Relaxed point defects in BaSr3Ti2O8 (Amm2)

Each is one defect in a periodic cell, named by the atoms that it adds and removes. Nearby atoms may have rearranged, and its site needn't be the most stable one. Unless it was free, the lattice is the bulk crystal's, which may come from another functional.

La in place of one Sr atom (Ba6LaO48Sr17Ti12, charge +1), relaxed in r2SCAN:
84
Lattice="-11.0898 0 0 -5.5449 8.3169 -6.3928 -5.5449 -8.3169 -6.3928" pbc="T T T"
Ti -16.633 0.001 -12.758
Ba -19.423 0 -10.856
Ba -13.849 0.001 -10.861
O -16.635 0 -10.776
O -11.091 0 -10.567
O -16.633 -2.774 -8.4
O -11.09 -2.66 -8.403
O -11.089 2.665 -8.402
O -16.634 2.774 -8.4
O -13.877 -5.571 -8.3
O -8.297 -5.57 -8.3
O -13.727 -0.001 -8.303
O -8.439 -0.003 -8.302
O -13.877 5.571 -8.3
O -8.297 5.57 -8.3
Sr -11.09 -5.568 -8.207
Sr -16.634 -5.502 -8.212
Sr -13.857 -2.769 -8.202
Sr -8.324 -2.769 -8.202
Sr -16.634 0 -8.207
La -11.087 0 -8.194
Sr -13.858 2.769 -8.202
Sr -8.322 2.769 -8.203
Sr -16.634 5.502 -8.211
Sr -11.089 5.571 -8.207
O -15.275 -6.934 -6.382
O -12.456 -6.921 -6.398
O -9.72 -6.92 -6.4
O -6.901 -6.933 -6.38
Ti -13.861 -5.548 -6.369
Ti -8.315 -5.549 -6.368
O -15.264 -4.168 -6.399
O -12.46 -4.166 -6.429
O -9.716 -4.166 -6.43
O -6.912 -4.168 -6.398
Ti -11.088 -2.789 -6.353
Ti -5.543 -2.784 -6.39
O -15.252 -1.369 -6.429
O -12.441 -1.366 -6.371
O -9.736 -1.366 -6.372
O -6.924 -1.37 -6.427
O -15.252 1.37 -6.429
O -12.44 1.366 -6.371
O -9.736 1.366 -6.374
O -6.924 1.37 -6.427
Ti -11.088 2.789 -6.358
Ti -5.543 2.785 -6.388
O -15.264 4.167 -6.399
O -12.46 4.166 -6.429
O -9.716 4.166 -6.429
O -6.913 4.168 -6.398
Ti -13.861 5.549 -6.369
Ti -8.315 5.55 -6.368
O -15.275 6.934 -6.381
O -12.457 6.92 -6.397
O -9.719 6.92 -6.399
O -6.9 6.933 -6.38
Ti -13.876 0 -6.341
Ti -8.301 0.001 -6.344
Sr -11.086 -5.558 -4.528
Sr -5.54 -5.592 -4.535
Ba -13.867 -2.781 -4.459
Ba -8.306 -2.78 -4.458
Sr -11.087 0.002 -4.526
Sr -5.544 -0.001 -4.534
Ba -13.866 2.78 -4.459
Ba -8.307 2.78 -4.459
Sr -11.086 5.556 -4.528
Sr -5.541 5.591 -4.534
O -13.852 -5.541 -4.374
O -8.328 -5.542 -4.373
O -11.089 -2.803 -4.387
O -5.542 -2.74 -4.399
O -13.874 0.001 -4.364
O -8.308 0.001 -4.364
O -5.543 2.739 -4.399
O -11.088 2.801 -4.387
O -13.852 5.54 -4.374
O -8.328 5.542 -4.374
O -11.088 0 -2.003
O -5.542 0 -2.012
Sr -8.265 0.001 -1.812
Sr -2.82 0 -1.811
Ti -11.088 0 -0.114

One O vacancy (Ba6O47Sr18Ti12, charge +2), relaxed in r2SCAN:
83
Lattice="-11.0898 0 0 -5.5449 8.3169 -6.3928 -5.5449 -8.3169 -6.3928" pbc="T T T"
Ti -16.626 -0.01 -12.761
O -10.98 0.197 -10.888
Ba -19.366 -0.032 -10.82
O -16.611 0.014 -10.775
Ba -13.856 0.014 -10.847
O -16.624 -2.751 -8.397
O -11.079 -2.74 -8.401
O -16.645 2.787 -8.395
O -11.081 2.783 -8.374
O -8.35 -5.566 -8.303
Sr -16.706 -5.492 -8.263
O -13.853 -0.013 -8.298
O -8.332 0.014 -8.287
O -13.877 5.533 -8.292
O -8.297 5.547 -8.289
O -14.196 -5.905 -8.153
Sr -10.982 -5.574 -8.206
Sr -13.874 -2.652 -8.214
Sr -8.312 -2.745 -8.201
Sr -16.623 0.007 -8.2
Sr -11.067 0.04 -8.216
Sr -8.34 2.748 -8.201
Sr -13.873 2.78 -8.187
Sr -16.636 5.461 -8.225
Sr -11.094 5.538 -8.202
O -12.492 -4.166 -6.517
O -12.493 -6.934 -6.384
O -9.696 -6.93 -6.384
O -6.808 -6.849 -6.409
Ti -8.293 -5.53 -6.373
Ti -13.757 -5.443 -6.379
O -15.318 -4.247 -6.408
O -9.733 -4.173 -6.405
O -6.954 -4.13 -6.413
Ti -5.544 -2.771 -6.392
Ti -11.041 -2.712 -6.405
O -15.247 -1.394 -6.389
O -12.454 -1.375 -6.385
O -9.723 -1.366 -6.382
O -6.906 -1.358 -6.398
Ti -13.857 0.004 -6.352
Ti -8.289 0.023 -6.351
O -15.266 1.38 -6.39
O -12.455 1.372 -6.391
O -9.714 1.388 -6.372
O -6.924 1.394 -6.382
Ti -11.109 2.76 -6.374
Ti -5.558 2.773 -6.374
O -15.288 4.203 -6.383
O -12.467 4.172 -6.392
O -9.714 4.164 -6.375
O -6.928 4.164 -6.383
Ti -13.856 5.544 -6.361
Ti -8.369 5.481 -6.355
O -12.434 6.908 -6.391
O -9.702 6.918 -6.382
O -6.902 6.92 -6.401
O -15.21 7.031 -6.397
Ti -5.649 8.201 -6.411
O -14.036 -5.645 -4.479
Sr -11.004 -5.551 -4.528
Sr -5.6 -5.477 -4.476
Ba -13.868 -2.768 -4.452
Ba -8.317 -2.773 -4.46
Sr -11.074 0.028 -4.507
Sr -5.531 -0.013 -4.531
Ba -13.872 2.774 -4.464
Sr -5.535 5.48 -4.511
Sr -11.099 5.552 -4.524
O -8.328 -5.545 -4.36
O -11.117 -2.825 -4.407
O -5.548 -2.773 -4.389
O -13.852 -0.011 -4.355
O -8.307 -0.009 -4.368
O -11.101 2.791 -4.393
Ba -8.331 2.75 -4.379
O -5.558 2.792 -4.369
O -13.872 5.542 -4.362
O -8.282 5.546 -4.355
O -5.513 0.006 -1.998
Sr -8.258 -0.083 -1.857
O -10.959 0.134 -1.926
Sr -2.842 -0.004 -1.818

One Ba vacancy (Ba5O48Sr18Ti12, charge -2), relaxed in r2SCAN:
83
Lattice="-11.0898 0 0 -5.5449 8.3169 -6.3928 -5.5449 -8.3169 -6.3928" pbc="T T T"
Ti -16.696 0.003 -12.67
Ti -11.029 0.003 -12.673
Ba -13.865 -0.001 -10.855
O -16.557 -0.001 -10.783
O -11.167 0 -10.783
O -16.656 -2.759 -8.416
O -11.072 -2.759 -8.415
O -16.656 2.756 -8.415
O -11.072 2.755 -8.416
O -13.858 -5.553 -8.289
O -8.315 -5.551 -8.308
Sr -8.32 -2.705 -8.255
Sr -16.717 0 -8.257
O -13.859 -0.003 -8.318
Sr -11.005 0.001 -8.255
O -8.315 -0.003 -8.277
Sr -8.321 2.71 -8.256
O -13.859 5.549 -8.288
O -8.315 5.545 -8.307
Sr -16.62 -5.584 -8.194
Sr -11.102 -5.585 -8.195
Sr -13.866 -2.821 -8.188
Sr -13.866 2.826 -8.189
Sr -16.621 5.585 -8.195
Sr -11.103 5.587 -8.195
O -15.288 -6.898 -6.384
O -12.436 -6.898 -6.383
O -9.716 -6.916 -6.391
O -6.919 -6.915 -6.39
Ti -8.317 -5.553 -6.375
O -15.271 -4.163 -6.408
O -12.454 -4.163 -6.407
O -9.717 -4.164 -6.404
O -6.918 -4.164 -6.402
Ti -16.631 -2.786 -6.395
Ti -11.092 -2.787 -6.397
O -15.266 -1.378 -6.416
O -12.457 -1.377 -6.415
O -9.723 -1.38 -6.389
O -6.912 -1.379 -6.388
Ti -13.862 0.002 -6.412
Ti -8.318 0.003 -6.404
O -15.265 1.375 -6.417
O -12.458 1.375 -6.416
O -9.722 1.377 -6.39
O -6.912 1.377 -6.39
Ti -16.631 2.791 -6.396
Ti -11.093 2.791 -6.397
O -15.271 4.162 -6.407
O -12.453 4.161 -6.406
O -9.718 4.162 -6.403
O -6.917 4.162 -6.402
Ti -8.318 5.558 -6.374
O -15.288 6.898 -6.384
O -12.435 6.898 -6.384
O -9.715 6.914 -6.392
O -6.919 6.913 -6.39
Ti -13.863 -5.618 -6.282
Ti -13.862 5.625 -6.281
Sr -11.11 -5.552 -4.524
Sr -5.518 -5.554 -4.524
Ba -8.321 -2.757 -4.457
Ba -13.865 -2.742 -4.47
Sr -11.071 0.002 -4.535
Sr -5.555 0.002 -4.536
Ba -13.865 2.74 -4.47
Ba -8.321 2.756 -4.458
Sr -11.11 5.558 -4.524
Sr -5.518 5.558 -4.524
O -13.863 -5.441 -4.377
O -11.095 -2.776 -4.381
O -5.545 -2.777 -4.382
O -13.862 -0.002 -4.368
O -11.096 2.774 -4.382
O -5.544 2.774 -4.382
O -13.861 5.442 -4.377
O -8.319 -5.532 -4.349
O -8.318 -0.001 -4.328
O -8.317 5.53 -4.348
O -11.082 -0.002 -2.015
O -5.555 -0.001 -2.016
Sr -8.319 0.003 -1.751
Sr -2.777 0.001 -1.784

One Sr vacancy (Ba6O48Sr17Ti12, charge -2), relaxed in r2SCAN:
83
Lattice="-11.0898 0 0 -5.5449 8.3169 -6.3928 -5.5449 -8.3169 -6.3928" pbc="T T T"
Ba -19.411 0.004 -10.939
Ba -13.865 0.004 -10.868
O -16.645 -0.001 -10.773
O -11.087 0 -10.771
O -16.622 -2.799 -8.398
O -11.104 -2.8 -8.397
O -8.314 -0.004 -8.376
O -16.623 2.8 -8.398
O -11.104 2.801 -8.397
O -8.316 -5.493 -8.292
O -13.862 -5.287 -8.279
O -13.861 0 -8.303
O -13.862 5.289 -8.279
O -8.315 5.49 -8.292
Sr -16.636 -5.524 -8.201
Sr -11.09 -5.523 -8.202
Sr -8.321 -2.761 -8.201
Sr -13.867 -2.748 -8.188
Sr -16.646 0.004 -8.217
Sr -11.082 0.004 -8.217
Sr -13.867 2.752 -8.188
Sr -8.322 2.766 -8.202
Sr -16.637 5.53 -8.201
Sr -11.089 5.53 -8.201
O -15.308 -6.872 -6.42
O -12.419 -6.873 -6.42
O -9.71 -6.903 -6.379
O -6.926 -6.903 -6.377
Ti -13.864 -5.58 -6.432
O -9.719 -4.151 -6.36
O -6.917 -4.151 -6.36
Ti -11.092 -2.775 -6.376
Ti -5.545 -2.775 -6.377
O -15.266 -1.37 -6.391
O -12.46 -1.37 -6.391
O -9.726 -1.38 -6.446
O -6.911 -1.381 -6.445
Ti -8.319 0.004 -6.397
O -15.266 1.37 -6.39
O -12.46 1.371 -6.391
O -9.725 1.38 -6.446
O -6.912 1.38 -6.445
Ti -11.092 2.783 -6.376
Ti -5.545 2.783 -6.377
O -9.718 4.151 -6.36
O -6.917 4.151 -6.359
Ti -13.864 5.589 -6.433
O -15.308 6.874 -6.42
O -12.419 6.873 -6.418
O -9.709 6.904 -6.378
O -6.926 6.904 -6.377
Ti -8.319 -5.548 -6.34
O -15.282 -4.152 -6.336
O -12.443 -4.152 -6.335
Ti -13.864 0.004 -6.349
O -15.283 4.152 -6.337
O -12.443 4.153 -6.335
Ti -8.319 5.556 -6.339
Sr -11.099 -5.575 -4.538
Sr -5.534 -5.575 -4.537
Ba -13.865 -2.785 -4.455
Sr -11.048 0.001 -4.504
O -8.318 0.001 -4.512
Sr -5.585 0.001 -4.505
Ba -13.865 2.792 -4.455
Sr -11.099 5.579 -4.539
Sr -5.532 5.579 -4.538
O -13.864 -5.552 -4.357
O -11.078 -2.707 -4.352
Ba -8.319 -2.705 -4.412
O -5.562 -2.708 -4.353
O -13.862 0.002 -4.36
O -11.078 2.705 -4.353
Ba -8.319 2.711 -4.41
O -5.561 2.706 -4.353
O -13.864 5.556 -4.357
O -8.32 -5.53 -4.342
O -8.319 5.535 -4.342
O -11.296 0 -1.989
O -5.343 0 -1.989
Sr -2.776 0.003 -1.793
Ti -11.046 0.005 -0.099
Ti -5.592 0.005 -0.098

One Ti vacancy (Ba6O48Sr18Ti11, charge -4), relaxed in r2SCAN:
83
Lattice="-11.0898 0 0 -5.5449 8.3169 -6.3928 -5.5449 -8.3169 -6.3928" pbc="T T T"
Ba -19.546 -0.001 -10.902
Ba -13.729 -0.001 -10.901
O -16.638 0.001 -10.776
O -11.094 0.001 -10.355
O -11.091 -2.784 -8.401
O -16.634 -2.728 -8.396
O -16.634 2.728 -8.396
O -11.091 2.784 -8.401
O -13.815 -5.48 -8.322
O -8.363 -5.483 -8.322
O -13.922 0 -8.319
O -8.258 0 -8.319
O -13.815 5.482 -8.321
O -8.362 5.482 -8.321
Sr -16.635 -5.778 -8.158
Sr -11.09 -5.542 -8.215
Sr -13.874 -2.78 -8.196
Sr -8.311 -2.781 -8.196
Sr -16.636 0 -8.227
Sr -13.875 2.781 -8.196
Sr -8.311 2.783 -8.196
Sr -11.091 5.543 -8.215
Sr -16.635 5.778 -8.159
Sr -11.09 0 -8.079
O -12.443 -6.908 -6.399
O -9.736 -6.909 -6.4
O -15.182 -6.816 -6.401
O -6.998 -6.815 -6.399
Ti -13.877 -5.574 -6.366
Ti -8.304 -5.574 -6.365
O -15.251 -4.127 -6.387
O -12.44 -4.137 -6.386
O -9.741 -4.138 -6.388
O -6.931 -4.126 -6.389
Ti -11.09 -2.806 -6.391
Ti -5.546 -2.808 -6.38
O -15.272 -1.369 -6.395
O -12.489 -1.378 -6.406
O -9.691 -1.379 -6.407
O -6.908 -1.368 -6.395
Ti -13.898 0 -6.378
Ti -8.283 0 -6.378
O -15.272 1.368 -6.395
O -12.489 1.379 -6.406
O -9.691 1.379 -6.407
O -6.909 1.369 -6.395
Ti -11.09 2.806 -6.392
Ti -5.545 2.809 -6.379
O -15.25 4.127 -6.387
O -12.439 4.139 -6.387
O -9.74 4.138 -6.388
O -6.93 4.127 -6.388
Ti -13.877 5.574 -6.365
Ti -8.305 5.575 -6.364
O -15.183 6.815 -6.4
O -6.998 6.815 -6.399
O -12.444 6.909 -6.399
O -9.737 6.909 -6.399
Sr -11.088 0 -4.662
Sr -5.542 -5.838 -4.565
Sr -5.544 5.841 -4.564
Sr -11.088 -5.564 -4.522
Ba -13.864 -2.773 -4.462
Ba -8.32 -2.772 -4.462
Sr -5.543 0 -4.513
Ba -13.863 2.772 -4.462
Ba -8.319 2.772 -4.463
Sr -11.088 5.565 -4.522
O -11.093 -2.758 -4.377
O -5.549 -2.701 -4.374
O -13.897 0 -4.361
O -8.286 0 -4.362
O -5.548 2.702 -4.373
O -11.092 2.759 -4.378
O -13.811 -5.53 -4.328
O -8.372 -5.53 -4.329
O -13.81 5.529 -4.329
O -8.372 5.529 -4.329
O -11.09 0 -2.363
O -5.546 0 -1.996
Sr -8.574 -0.001 -1.752
Sr -2.52 0 -1.749
Ti -5.545 0 -0.025

One interstitial O atom (Ba6O49Sr18Ti12, charge -2), relaxed in r2SCAN:
85
Lattice="-11.0898 0 0 -5.5449 8.3169 -6.3928 -5.5449 -8.3169 -6.3928" pbc="T T T"
Ti -16.603 -0.011 -12.76
Ba -19.399 0.003 -10.891
Ba -13.824 -0.012 -10.861
O -16.639 -0.073 -10.769
O -11.065 -0.051 -10.808
O -17.876 -4.053 -9.502
O -11.058 2.776 -8.471
O -11.081 -2.787 -8.418
O -8.196 -0.099 -8.354
O -16.632 2.75 -8.439
O -13.829 5.507 -8.357
Sr -16.631 -5.55 -8.31
O -13.813 -5.573 -8.333
Sr -8.276 -2.811 -8.31
O -13.841 -0.079 -8.305
O -8.285 5.496 -8.322
O -8.55 -5.816 -8.241
Sr -11.074 -5.592 -8.21
Sr -13.773 -2.758 -8.203
O -16.235 -2.458 -8.249
Sr -16.578 0.025 -8.216
Sr -11.073 -0.014 -8.242
Sr -13.804 2.778 -8.215
Sr -8.275 2.774 -8.232
Sr -16.596 5.509 -8.238
Sr -11.08 5.502 -8.211
O -9.628 1.342 -6.584
O -15.262 6.951 -6.567
O -6.881 -4.18 -6.496
O -12.424 1.365 -6.494
O -15.247 4.137 -6.48
O -15.242 -6.928 -6.411
O -12.449 -6.949 -6.41
O -6.903 -6.93 -6.402
Ti -13.847 -5.553 -6.399
Ti -8.28 -5.567 -6.412
O -15.211 -4.179 -6.402
O -12.421 -4.192 -6.411
O -9.689 -4.176 -6.419
Ti -11.04 -2.793 -6.424
Ti -16.563 -2.741 -6.443
O -12.415 -1.395 -6.406
O -9.694 -1.381 -6.414
O -6.86 -1.39 -6.383
Ti -8.277 -0.021 -6.435
O -15.222 1.37 -6.43
O -6.873 1.354 -6.418
Ti -11.048 2.725 -6.394
Ti -16.58 2.762 -6.4
O -12.421 4.16 -6.365
O -9.682 4.15 -6.405
O -6.883 4.152 -6.42
Ti -13.835 5.537 -6.377
Ti -8.299 5.526 -6.389
O -12.453 6.899 -6.409
O -9.68 6.913 -6.437
O -6.899 6.906 -6.431
O -9.749 -6.956 -6.273
Ti -13.828 -0.006 -6.346
O -15.199 -1.322 -6.191
Sr -5.527 -5.522 -4.573
Sr -11.051 -0.054 -4.561
Sr -5.552 5.548 -4.575
Sr -11.058 -5.543 -4.55
Ba -13.821 -2.789 -4.468
Ba -8.257 -2.796 -4.506
Sr -5.531 -0.013 -4.534
O -10.902 2.451 -4.549
Ba -8.264 2.744 -4.501
Sr -11.035 5.544 -4.458
O -14.166 5.671 -4.527
O -13.824 -5.556 -4.379
O -8.291 -5.556 -4.363
O -11.049 -2.813 -4.394
O -13.712 0.03 -4.352
O -8.285 -0.009 -4.388
Ba -13.787 2.806 -4.411
O -5.514 2.752 -4.411
O -8.268 5.523 -4.379
O -5.507 -2.823 -4.347
O -11.133 0.024 -2.048
O -5.532 0 -2.014
Sr -8.27 -0.023 -1.835
Sr -2.754 -0.021 -1.825
Ti -11.059 -0.017 -0.063

One interstitial O atom (Ba6O49Sr18Ti12, charge -1, atomic moments summing to 0.9 μB), loosely relaxed in r2SCAN:
85
Lattice="-11.0898 0 0 -5.5449 8.3169 -6.3928 -5.5449 -8.3169 -6.3928" pbc="T T T"
Ba -19.383 -0.014 -10.884
Ba -13.821 -0.009 -10.87
O -16.617 -0.058 -10.787
O -11.061 -0.037 -10.808
O -17.748 -3.917 -9.391
O -11.078 2.774 -8.452
O -11.083 -2.782 -8.414
O -16.626 2.737 -8.432
O -8.497 -5.764 -8.275
Sr -16.565 -5.611 -8.26
O -13.832 -5.574 -8.327
Sr -8.349 -2.746 -8.255
O -16.34 -2.56 -8.347
O -13.844 -0.059 -8.314
O -8.223 -0.091 -8.34
O -13.814 5.5 -8.344
O -8.278 5.49 -8.33
Sr -11.069 -5.576 -8.219
Sr -13.815 -2.763 -8.207
Sr -16.591 -0.007 -8.219
Sr -11.077 -0.017 -8.233
Sr -13.807 2.772 -8.222
Sr -8.269 2.766 -8.23
Sr -16.595 5.508 -8.238
Sr -11.08 5.5 -8.214
O -6.889 -4.182 -6.477
O -12.435 1.362 -6.471
O -9.642 1.35 -6.548
O -15.234 4.127 -6.476
O -15.251 6.934 -6.538
O -9.674 6.914 -6.457
O -15.232 -6.943 -6.409
O -12.441 -6.946 -6.413
O -6.892 -6.929 -6.411
Ti -13.839 -5.556 -6.388
Ti -8.278 -5.56 -6.417
O -15.231 -4.196 -6.402
O -12.433 -4.189 -6.414
O -9.693 -4.175 -6.424
Ti -16.596 -2.768 -6.379
Ti -11.058 -2.789 -6.411
O -12.428 -1.393 -6.4
O -9.704 -1.38 -6.406
O -6.878 -1.405 -6.388
Ti -13.826 0.003 -6.366
Ti -8.279 -0.008 -6.407
O -6.873 1.348 -6.412
O -15.218 1.369 -6.415
Ti -11.044 2.737 -6.392
Ti -16.577 2.763 -6.407
O -9.681 4.149 -6.41
O -6.876 4.152 -6.418
Ti -13.832 5.537 -6.375
Ti -8.279 5.529 -6.406
O -12.443 6.895 -6.405
O -6.89 6.902 -6.433
O -9.732 -6.951 -6.32
O -15.223 -1.363 -6.301
O -12.414 4.163 -6.346
Sr -5.526 -5.563 -4.563
Sr -11.055 -0.039 -4.562
Sr -5.546 5.543 -4.565
Sr -11.054 -5.555 -4.55
Ba -13.819 -2.793 -4.474
Ba -8.284 -2.798 -4.491
Sr -5.51 0.013 -4.547
O -10.95 2.484 -4.516
Ba -8.265 2.751 -4.493
O -14.136 5.616 -4.494
Sr -10.965 5.613 -4.548
O -13.829 -5.567 -4.38
O -8.295 -5.56 -4.378
O -11.057 -2.811 -4.396
O -5.513 -2.816 -4.396
O -13.789 0.017 -4.366
O -8.297 -0.01 -4.389
Ba -13.771 2.814 -4.418
O -5.496 2.751 -4.41
O -8.284 5.531 -4.393
O -11.109 0.012 -2.044
O -5.536 -0.009 -2.023
Sr -8.266 -0.023 -1.835
Sr -2.747 -0.01 -1.828
Ti -11.052 -0.027 -0.048
Ti -5.507 0.001 -0.005

One interstitial Ba atom (Ba7O48Sr18Ti12, charge +2), loosely relaxed in r2SCAN:
85
Lattice="-11.0898 0 0 -5.5449 8.3169 -6.3928 -5.5449 -8.3169 -6.3928" pbc="T T T"
Ba -19.58 0.17 -11.042
Ba -13.816 -0.058 -10.88
O -11.103 -0.014 -10.855
O -16.648 0.017 -10.663
O -19.402 -2.739 -10.647
Sr -17.974 -1.417 -9.244
O -16.403 -2.961 -8.407
O -11.114 -2.833 -8.404
O -8.435 0.132 -8.403
O -11.069 2.734 -8.447
O -16.465 2.829 -8.418
O -8.264 5.518 -8.365
O -8.436 -5.6 -8.295
O -13.828 -5.535 -8.34
Sr -11.072 -0.064 -8.257
O -13.789 0.033 -8.306
Sr -8.227 2.738 -8.252
Sr -16.565 5.499 -8.252
Sr -11.047 5.521 -8.258
O -13.797 5.551 -8.309
Sr -16.607 -5.563 -8.238
Sr -11.126 -5.586 -8.209
Sr -13.786 -2.771 -8.232
Sr -13.763 2.805 -8.213
Sr -8.726 -3.157 -8.105
Sr -16.214 0.415 -8.139
O -6.92 -1.432 -6.739
O -6.925 -6.96 -6.475
O -15.288 -6.887 -6.476
Ti -8.266 -0.032 -6.457
O -6.809 1.34 -6.463
Ti -11.017 2.678 -6.503
O -9.6 4.074 -6.517
O -6.832 4.154 -6.457
Ti -8.218 5.525 -6.477
O -15.22 6.927 -6.454
O -9.668 6.897 -6.46
O -6.869 6.904 -6.509
O -12.448 -6.941 -6.439
Ti -13.866 -5.502 -6.426
O -15.256 -4.18 -6.362
O -12.478 -4.16 -6.397
O -6.936 -4.19 -6.449
Ti -16.615 -2.783 -6.445
O -12.441 -1.395 -6.391
O -9.683 -1.433 -6.434
O -15.266 -1.331 -6.426
O -12.377 1.33 -6.421
O -9.66 1.328 -6.426
O -12.414 4.138 -6.445
Ti -13.811 5.553 -6.409
O -12.435 6.916 -6.361
O -9.717 -6.982 -6.348
Ti -8.309 -5.623 -6.324
O -9.786 -4.261 -6.3
Ti -11.121 -2.79 -6.292
Ti -13.782 -0.009 -6.325
O -15.126 1.454 -6.333
Ti -16.557 2.829 -6.31
O -15.204 4.208 -6.344
Ba -10.827 5.311 -4.661
Sr -5.556 -5.57 -4.58
Sr -11.021 0.015 -4.561
Sr -5.506 -0.01 -4.565
Sr -5.517 5.59 -4.551
Sr -11.116 -5.603 -4.543
Ba -13.884 -2.782 -4.479
Ba -8.284 -2.796 -4.491
O -5.578 -2.703 -4.462
O -8.185 -0.061 -4.471
Ba -8.254 2.719 -4.514
Ba -13.761 2.78 -4.462
O -8.226 -5.588 -4.38
O -13.831 -5.542 -4.402
O -11.088 -2.751 -4.385
O -13.805 -0.009 -4.375
O -11.014 2.661 -4.431
O -5.511 2.766 -4.397
O -8.159 5.51 -4.447
O -11.02 -0.003 -2.064
O -5.536 -0.029 -2.006
Sr -8.29 -0.001 -1.869
Sr -2.775 0.002 -1.851
Ti -11.093 -0.02 -0.119
Ti -5.537 -0.019 -0.054

One interstitial Sr atom (Ba6O48Sr19Ti12, charge +2), loosely relaxed in r2SCAN:
85
Lattice="-11.0898 0 0 -5.5449 8.3169 -6.3928 -5.5449 -8.3169 -6.3928" pbc="T T T"
Ti -16.564 -0.002 -12.652
O -11.02 0.091 -10.857
Ba -19.405 -0.007 -10.835
Ba -13.801 0.007 -10.829
O -16.602 0.048 -10.735
O -13.75 -5.419 -8.376
O -11.061 -2.77 -8.391
O -16.751 -2.697 -8.371
O -16.654 2.776 -8.413
O -8.357 -5.465 -8.255
O -13.844 0.01 -8.305
O -11.043 2.726 -8.322
O -8.336 5.548 -8.293
Sr -11.071 -5.582 -8.206
Sr -13.911 -2.783 -8.199
Sr -8.383 -2.72 -8.158
Sr -16.671 -0.023 -8.195
Sr -11.091 0 -8.195
O -8.384 0.045 -8.242
Sr -13.807 2.778 -8.187
Sr -8.331 2.769 -8.201
O -13.697 5.507 -8.248
Sr -11.026 5.506 -8.152
Sr -16.628 5.558 -8.211
Sr -16.979 -5.129 -8.089
O -15.24 -6.967 -6.758
Ti -16.594 2.769 -6.472
O -12.467 -6.957 -6.395
O -6.884 -6.863 -6.413
Ti -13.889 -5.572 -6.434
O -15.333 -4.185 -6.414
O -12.487 -4.199 -6.391
Ti -11.129 -2.835 -6.44
O -15.304 -1.366 -6.396
O -12.53 -1.44 -6.447
O -9.756 -1.357 -6.351
Ti -13.91 -0.006 -6.41
O -12.437 1.339 -6.355
O -15.258 1.376 -6.44
O -6.919 1.403 -6.399
O -15.214 4.147 -6.431
O -9.692 4.161 -6.369
O -6.845 4.224 -6.436
Ti -8.279 5.595 -6.387
O -15.215 6.922 -6.428
O -6.89 6.932 -6.354
O -9.706 -6.913 -6.345
Ti -8.357 -5.534 -6.288
O -9.769 -4.183 -6.35
O -7.008 -4.075 -6.292
Ti -5.591 -2.7 -6.266
O -6.947 -1.326 -6.312
Ti -8.348 0.023 -6.323
Ti -11.065 2.752 -6.341
O -12.431 4.119 -6.3
Ti -13.832 5.479 -6.286
O -12.359 6.851 -6.259
O -9.665 6.945 -6.349
O -9.714 1.379 -6.202
Sr -11.377 -0.288 -4.676
Ba -8.083 2.98 -4.581
Sr -11.125 -5.528 -4.521
Sr -5.55 -5.542 -4.516
Ba -13.895 -2.818 -4.464
Sr -5.535 0.056 -4.5
Sr -11.031 5.514 -4.494
Sr -5.492 5.544 -4.541
O -13.978 -5.605 -4.44
O -11.148 -2.791 -4.385
Ba -8.385 -2.754 -4.409
O -13.897 -0.031 -4.386
Ba -13.871 2.732 -4.43
O -5.489 2.781 -4.407
O -8.292 5.576 -4.355
O -8.315 -5.541 -4.329
O -5.551 -2.757 -4.349
O -13.923 5.529 -4.337
O -8.254 0.017 -4.217
O -11.074 2.826 -4.23
Sr -9.766 1.319 -2.928
O -11.301 -0.195 -2.081
O -5.481 -0.036 -1.963
Sr -2.793 0.006 -1.81
Sr -7.895 -0.336 -1.663
Ti -11.076 0.003 -0.034

One interstitial Ti atom (Ba6O48Sr18Ti13, charge +4), loosely relaxed in r2SCAN:
85
Lattice="-11.0898 0 0 -5.5449 8.3169 -6.3928 -5.5449 -8.3169 -6.3928" pbc="T T T"
Ti -16.572 0.011 -12.711
Ti -11.05 0.017 -12.599
O -11.094 -0.086 -10.752
Ba -19.348 -0.04 -10.834
O -16.607 0.027 -10.772
Ba -13.855 0.01 -10.845
O -11.015 -2.765 -8.433
O -16.724 -2.723 -8.351
O -16.629 2.77 -8.399
O -11.091 2.824 -8.441
O -8.313 -5.521 -8.259
Sr -11.142 -0.086 -8.25
O -13.907 0.001 -8.325
O -8.258 -0.022 -8.315
O -8.347 5.511 -8.319
Sr -11.011 -5.617 -8.225
Sr -8.346 -2.79 -8.197
Sr -13.98 -2.72 -8.207
Sr -16.636 0.009 -8.214
Sr -13.879 2.796 -8.222
Sr -8.216 2.856 -8.229
O -13.739 5.51 -8.248
Sr -16.571 5.563 -8.207
Sr -11.04 5.597 -8.2
Sr -16.871 -5.259 -7.984
O -12.544 -4.227 -6.646
Ti -11.043 2.758 -6.613
Ti -11.143 -2.857 -6.514
O -12.533 -1.443 -6.517
Ti -8.356 0.037 -6.511
O -9.685 1.417 -6.484
O -6.827 4.243 -6.451
O -6.88 6.99 -6.526
O -12.476 -6.926 -6.424
O -9.709 -6.912 -6.374
O -6.887 -6.888 -6.354
O -15.286 -4.17 -6.4
O -9.774 -4.194 -6.39
O -15.311 -1.34 -6.394
O -9.743 -1.349 -6.427
Ti -13.907 0.017 -6.434
O -15.245 1.389 -6.42
O -12.417 1.357 -6.446
O -6.925 1.4 -6.366
Ti -16.578 2.785 -6.434
O -15.201 4.145 -6.415
O -9.702 4.156 -6.371
Ti -8.267 5.619 -6.428
O -15.233 6.926 -6.398
O -9.667 6.956 -6.399
Ti -13.903 -5.577 -6.264
Ti -8.355 -5.523 -6.295
O -7.004 -4.073 -6.299
Ti -5.603 -2.674 -6.283
O -12.383 4.108 -6.263
Ti -13.805 5.473 -6.294
O -12.371 6.863 -6.295
O -15.28 -6.927 -6.232
O -6.959 -1.286 -6.225
Sr -11.329 -0.264 -4.798
Ba -8.105 2.991 -4.598
Sr -11.085 -5.522 -4.526
Sr -5.605 -5.449 -4.524
Ba -13.881 -2.754 -4.485
O -11.171 -2.82 -4.465
Sr -5.471 0.073 -4.518
Sr -5.475 5.507 -4.538
Sr -11.025 5.577 -4.532
O -13.792 -5.517 -4.404
O -5.547 -2.767 -4.365
Ba -8.41 -2.717 -4.427
O -13.852 -0.012 -4.403
Ba -13.797 2.727 -4.44
O -5.482 2.774 -4.401
O -13.876 5.521 -4.351
O -8.273 5.592 -4.401
O -8.343 -5.514 -4.343
O -8.71 0.199 -4.098
O -10.893 2.376 -4.061
Ti -9.814 1.274 -3.093
O -10.909 0.151 -2.155
O -8.739 2.355 -2.065
O -5.528 -0.01 -1.988
Sr -2.76 0.065 -1.807
Sr -8.039 -0.246 -1.591
